Relaxed structures: Im-3m W(110) on Pmmn Cu3Sn(001)

10 cells of W(110) on 3 of Cu3Sn(001), with [1-1-1] along [010]; the film is strained by +3.3% and −3.8% in the plane and +0.4% along its normal. The learned potential PET-MAD placed the film on the substrate, for up to three pairs of terminations. DFT then relaxed up to 6 Å on each side of the interface, with the rest of the substrate held and the rest of the film rigid, and the same atoms of each slab alone.

The interface (Cu54Sn18W60), relaxed in r2SCAN+rVV10:
132
Lattice="0 5.4595 0 -12.8459 0 0 0 0 40.32" pbc="T T F"
Sn -10.706 0.001 7.298
Sn -6.424 0.001 7.298
Sn -2.142 0.001 7.298
Cu -10.705 2.728 7.701
Cu -6.423 2.728 7.701
Cu -2.141 2.728 7.701
Cu -12.844 1.388 8.221
Cu -8.562 1.388 8.221
Cu -4.28 1.388 8.221
Cu -8.564 4.071 8.224
Cu -4.282 4.071 8.224
Cu 0 4.071 8.224
Cu -10.705 1.312 9.745
Cu -6.423 1.312 9.745
Cu -2.141 1.312 9.745
Cu -10.705 4.147 9.745
Cu -6.423 4.147 9.745
Cu -2.141 4.147 9.745
Cu -8.565 0.001 10.366
Cu -4.283 0.001 10.366
Cu -0.001 0.001 10.366
Sn -12.844 2.73 10.6
Sn -8.562 2.73 10.6
Sn -4.28 2.73 10.6
Sn -10.705 0 12.104
Sn -6.423 0 12.104
Sn -2.141 0 12.104
Cu -10.705 2.73 12.289
Cu -6.423 2.73 12.289
Cu -2.141 2.73 12.289
Cu -8.564 1.378 12.982
Cu -4.282 1.378 12.982
Cu 0 1.378 12.982
Cu -8.564 4.081 12.982
Cu -4.282 4.081 12.982
Cu 0 4.081 12.982
Cu -10.705 1.351 14.467
Cu -6.423 1.351 14.467
Cu -2.141 1.351 14.467
Cu -10.705 4.108 14.467
Cu -6.423 4.108 14.467
Cu -2.141 4.108 14.467
Cu -12.841 0 15.146
Cu -4.285 0.004 15.132
Cu -8.59 5.457 15.153
Sn -12.833 2.727 15.325
Sn -8.583 2.729 15.335
Sn -4.279 2.732 15.291
Sn -6.453 0.024 16.91
Sn -2.153 0.014 16.889
Sn -10.739 5.423 16.98
Cu -6.436 2.744 17.183
Cu -2.155 2.75 17.2
Cu -10.729 2.699 17.368
Cu -4.269 1.382 17.547
Cu -4.292 4.176 17.5
Cu -8.617 1.309 17.6
Cu -0.059 1.319 17.578
Cu -8.587 4.1 17.616
Cu -0.067 4.096 17.596
Cu -5.945 1.295 19.428
Cu -5.972 4.235 19.411
Cu -1.742 1.369 19.564
Cu -10.181 1.117 19.725
Sn -8.003 2.647 19.702
Sn -12.353 2.674 19.695
Sn -3.852 2.889 19.67
Cu -10.168 4.059 19.669
Cu -1.685 4.351 19.684
Cu -12.361 5.42 19.728
Cu -3.89 0.134 19.784
Cu -8.038 5.387 19.801
W -5.899 0.063 21.895
W -5.898 2.797 21.919
W -0.748 0.609 21.992
W -3.273 1.641 22.031
W -10.988 2.298 22.049
W -3.278 4.409 22.021
W -11.019 5.04 21.997
W -8.486 1.188 22.064
W -0.757 3.36 22.066
W -8.489 3.955 22.069
W -9.739 0.364 24.241
W -4.602 0.882 24.188
W -12.307 1.447 24.228
W -7.156 1.998 24.204
W -2.031 2.529 24.234
W -9.736 3.097 24.248
W -4.604 3.612 24.187
W -12.307 4.184 24.23
W -7.156 4.729 24.204
W -2.027 5.263 24.226
W -5.878 0.078 26.448
W -5.878 2.808 26.447
W -0.745 0.625 26.463
W -8.444 1.178 26.459
W -3.319 1.713 26.453
W -11.022 2.269 26.467
W -0.745 3.355 26.464
W -8.444 3.909 26.459
W -3.318 4.443 26.453
W -11.021 5 26.47
W -9.735 0.354 28.698
W -4.596 0.9 28.698
W -12.304 1.446 28.698
W -7.166 1.992 28.698
W -2.027 2.538 28.698
W -9.735 3.084 28.698
W -4.596 3.63 28.698
W -12.304 4.176 28.698
W -7.166 4.722 28.698
W -2.027 5.268 28.698
W -5.877 0.083 30.932
W -0.739 0.628 30.932
W -8.446 1.174 30.932
W -3.308 1.72 30.932
W -11.015 2.266 30.932
W -5.877 2.812 30.932
W -0.739 3.358 30.932
W -8.446 3.904 30.932
W -3.308 4.45 30.932
W -11.015 4.996 30.932
W -9.728 0.355 33.095
W -4.59 0.901 33.095
W -12.297 1.447 33.095
W -7.159 1.993 33.095
W -2.02 2.539 33.095
W -9.728 3.085 33.095
W -4.59 3.631 33.095
W -12.297 4.177 33.095
W -7.159 4.723 33.095
W -2.02 5.269 33.095

The strained slab of Im-3m W(110) alone (W60), relaxed in r2SCAN+rVV10:
60
Lattice="0 5.4595 0 -12.8459 0 0 0 0 25.6" pbc="T T F"
W -5.875 0.082 7.281
W -0.736 0.628 7.281
W -8.444 1.173 7.281
W -3.305 1.719 7.281
W -11.013 2.265 7.28
W -5.875 2.811 7.281
W -0.736 3.357 7.28
W -8.444 3.904 7.281
W -3.305 4.449 7.281
W -11.013 4.995 7.281
W -9.729 0.354 9.439
W -4.591 0.9 9.439
W -12.298 1.446 9.439
W -7.16 1.992 9.439
W -2.022 2.538 9.439
W -9.729 3.084 9.439
W -4.591 3.63 9.439
W -12.298 4.176 9.439
W -7.16 4.722 9.439
W -2.021 5.268 9.439
W -5.876 0.082 11.69
W -0.737 0.628 11.69
W -8.445 1.174 11.69
W -3.306 1.72 11.69
W -11.014 2.265 11.69
W -5.876 2.811 11.69
W -0.737 3.357 11.69
W -8.445 3.903 11.69
W -3.306 4.449 11.69
W -11.014 4.995 11.69
W -9.73 0.355 13.926
W -4.592 0.901 13.926
W -12.299 1.447 13.926
W -7.161 1.993 13.926
W -2.022 2.539 13.926
W -9.73 3.085 13.926
W -4.592 3.631 13.926
W -12.299 4.177 13.926
W -7.161 4.723 13.926
W -2.022 5.269 13.926
W -5.872 0.083 16.16
W -0.734 0.629 16.16
W -8.441 1.175 16.16
W -3.303 1.721 16.16
W -11.01 2.267 16.16
W -5.872 2.813 16.16
W -0.734 3.359 16.16
W -8.441 3.905 16.16
W -3.303 4.451 16.16
W -11.01 4.997 16.16
W -9.723 0.356 18.323
W -4.585 0.902 18.323
W -12.292 1.448 18.323
W -7.154 1.994 18.323
W -2.015 2.54 18.323
W -9.723 3.086 18.323
W -4.585 3.632 18.323
W -12.292 4.178 18.323
W -7.154 4.724 18.323
W -2.015 5.27 18.323
